Relaxed surfaces of AgAu3Sc4O8 (P2/m)

Miller indices refer to the conventional cell with roughly a = 5.6 Å, b = 6.4 Å, c = 6.4 Å, beta = 106.9°. A slab's termination, or an adsorbate's site, needn't be the most stable one. Unless it was free, the lattice is the bulk crystal's, which may come from another functional.

A (12-1) slab (4 Ag, 12 Au, 32 O and 16 Sc atoms), relaxed in r2SCAN:
64
Lattice="7.1701 0 0 1.3698 11.5186 0 0 0 24.1248" pbc="T T F"
O 1.787 0.903 7.517
O 7.44 3.725 7.566
O 5.957 6.622 7.608
O 4.507 9.491 7.589
Au 5.709 2.849 8.132
Au 2.776 8.611 8.126
Ag 0.005 0.015 8.173
Sc 1.947 2.768 8.161
Sc 7.612 5.633 8.175
Au 4.217 5.753 8.153
Sc 6.194 8.552 8.182
Sc 4.742 11.412 8.165
O 3.94 1.976 8.626
O 2.445 4.856 8.601
O 1.011 7.703 8.569
O 6.697 10.608 8.592
O 1.774 2.686 10.193
O 7.472 5.569 10.194
O 6.097 8.478 10.178
O 4.583 11.343 10.198
Sc 3.688 1.852 10.695
Sc 2.221 4.74 10.713
Sc 7.955 7.616 10.673
Sc 6.494 10.48 10.664
Au 7.193 1.807 10.776
Au 5.731 4.69 10.783
Ag 4.302 7.575 10.801
Au 2.838 10.456 10.769
O 5.446 0.933 11.359
O 3.993 3.806 11.361
O 2.489 6.678 11.358
O 8.268 9.58 11.355
O 3.172 1.594 12.77
O 1.781 4.497 12.767
O 7.447 7.368 12.764
O 5.994 10.242 12.766
Ag 7.138 3.6 13.324
Au 5.709 6.484 13.342
Au 4.247 9.367 13.349
Au 1.432 0.718 13.355
Sc 2.049 6.435 13.412
Sc 7.752 9.323 13.429
Sc 4.946 0.694 13.461
Sc 3.485 3.559 13.451
O 5.343 2.696 13.947
O 3.968 5.605 13.931
O 2.496 8.489 13.932
O 8.227 11.35 13.927
O 4.743 0.567 15.533
O 1.825 6.319 15.523
O 7.5 9.198 15.499
O 3.259 3.472 15.556
Sc 5.246 2.623 15.943
Sc 3.828 5.542 15.95
Au 1.494 2.564 15.999
Au 7.223 5.421 15.972
Au 5.731 8.325 15.993
Sc 2.323 8.407 15.964
Ag 4.264 11.159 15.952
Sc 8.068 11.281 15.96
O 6.933 1.684 16.536
O 5.483 4.553 16.517
O 4 7.449 16.559
O 2.483 10.272 16.608

A (100) slab (2 Ag, 6 Au, 16 O and 8 Sc atoms), relaxed in r2SCAN with the first 16 atoms held:
32
Lattice="6.4036 0 0 0 6.4486 0 0 0 24.1244" pbc="T T F"
O 4.396 0 10.085
O 4.449 3.224 10.113
Ag 0 0 10.708
Sc 3.202 1.59 10.708
Au 0 3.224 10.708
Sc 3.202 4.858 10.708
O 2.007 0 11.331
O 1.955 3.224 11.304
O 3.639 1.622 12.793
O 3.639 4.827 12.793
Sc 2.391 0 13.38
Au 5.592 1.613 13.38
Sc 2.391 3.224 13.38
Au 5.592 4.836 13.38
O 1.142 1.622 13.966
O 1.142 4.827 13.966
O 5.268 1.605 7.539
O 5.268 4.844 7.539
Sc 4.177 0 8.101
Au 0.818 1.609 8.103
Sc 4.214 3.224 8.108
Au 0.818 4.839 8.103
O 2.805 1.629 8.581
O 2.805 4.82 8.581
O 2.756 0 15.449
O 2.787 3.224 15.501
Ag 4.809 0 15.935
Sc 1.396 1.589 15.989
Au 4.766 3.224 15.991
Sc 1.396 4.86 15.989
O 0.314 3.224 16.525
O 0.389 0 16.634
